Relaxed surfaces of RuMo8S15 (Cm)

Miller indices refer to the conventional cell with roughly a = 11.0 Å, b = 6.3 Å, c = 12.2 Å, beta = 90.3°. A slab's termination, or an adsorbate's site, needn't be the most stable one. Unless it was free, the lattice is the bulk crystal's, which may come from another functional.

A (001) slab (16 Mo, 2 Ru and 30 S atoms), relaxed in r2SCAN+rVV10 with the first 16 atoms held:
48
Lattice="6.3213 0 0 -0.0002 10.9504 0 0 0 23.739" pbc="T T F"
S 1.569 2.588 10.406
S 4.757 2.588 10.406
S 0.002 5.295 10.413
S 1.596 8.063 10.406
S 4.729 8.063 10.406
S 3.163 10.771 10.413
Ru 3.162 5.167 10.86
Ru 0.001 10.642 10.86
S 1.576 0.958 13.327
S 4.759 0.958 13.327
S 0.007 3.704 13.321
S 3.167 3.743 13.311
S 1.598 6.433 13.327
S 4.737 6.433 13.327
S 0.006 9.218 13.311
S 3.167 9.179 13.321
S 1.576 2.543 7.288
S 4.749 2.544 7.288
S 0.002 5.321 7.307
S 3.163 5.295 7.317
S 1.589 8.019 7.288
S 4.737 8.019 7.288
S 0.002 10.77 7.317
S 3.162 10.796 7.307
Mo 3.163 3.466 8.829
Mo 0.002 8.941 8.829
Mo 1.555 0.725 8.869
Mo 4.77 0.726 8.869
Mo 0.002 3.488 8.851
Mo 1.609 6.201 8.869
Mo 4.716 6.201 8.869
Mo 3.163 8.963 8.851
Mo 0.007 0.065 14.91
Mo 3.168 0.053 14.884
Mo 1.587 2.798 14.877
Mo 4.747 2.798 14.877
Mo 0.007 5.528 14.884
Mo 3.167 5.54 14.91
Mo 1.587 8.274 14.877
Mo 4.748 8.274 14.877
S 1.595 0.979 16.449
S 4.74 0.979 16.449
S 0.007 3.704 16.44
S 3.167 3.705 16.443
S 1.579 6.455 16.449
S 4.756 6.455 16.449
S 0.007 9.18 16.443
S 3.167 9.179 16.44

A (001) slab (16 Mo, 2 Ru and 30 S atoms), relaxed in r2SCAN+rVV10 with the first 16 atoms held:
48
Lattice="6.3213 0 0 -0.0002 10.9504 0 0 0 24.3554" pbc="T T F"
S 1.595 0.979 10.428
S 4.74 0.979 10.427
S 0.007 3.704 10.419
S 3.167 3.705 10.421
S 1.58 6.454 10.427
S 4.755 6.454 10.428
S 0.007 9.18 10.421
S 3.167 9.179 10.419
S 0.007 0.061 13.525
S 3.167 0.087 13.515
S 1.58 2.785 13.496
S 4.755 2.786 13.496
S 3.167 5.537 13.525
S 0.007 5.562 13.515
S 1.594 8.261 13.496
S 4.741 8.261 13.496
S 1.586 0.971 7.306
S 4.749 0.971 7.306
S 0.007 3.71 7.302
S 3.167 3.714 7.305
S 1.588 6.446 7.306
S 4.747 6.446 7.306
S 0.007 9.189 7.305
S 3.167 9.185 7.302
Mo 0.007 0.062 8.869
Mo 3.167 0.059 8.864
Mo 1.588 2.797 8.861
Mo 4.747 2.797 8.861
Mo 0.007 5.534 8.864
Mo 3.167 5.537 8.869
Mo 1.586 8.272 8.861
Mo 4.748 8.272 8.861
Mo 1.574 0.972 15.064
Mo 4.761 0.973 15.064
Mo 0.007 3.72 15.071
Mo 3.168 3.7 15.05
Mo 1.599 6.448 15.064
Mo 4.734 6.447 15.064
Mo 0.007 9.175 15.05
Mo 3.168 9.196 15.071
S 3.167 0.051 16.639
S 1.569 2.808 16.64
S 4.766 2.811 16.641
S 0.005 5.527 16.639
S 1.606 8.284 16.641
S 4.73 8.285 16.64
Ru 0.008 0.06 16.952
Ru 3.17 5.535 16.952
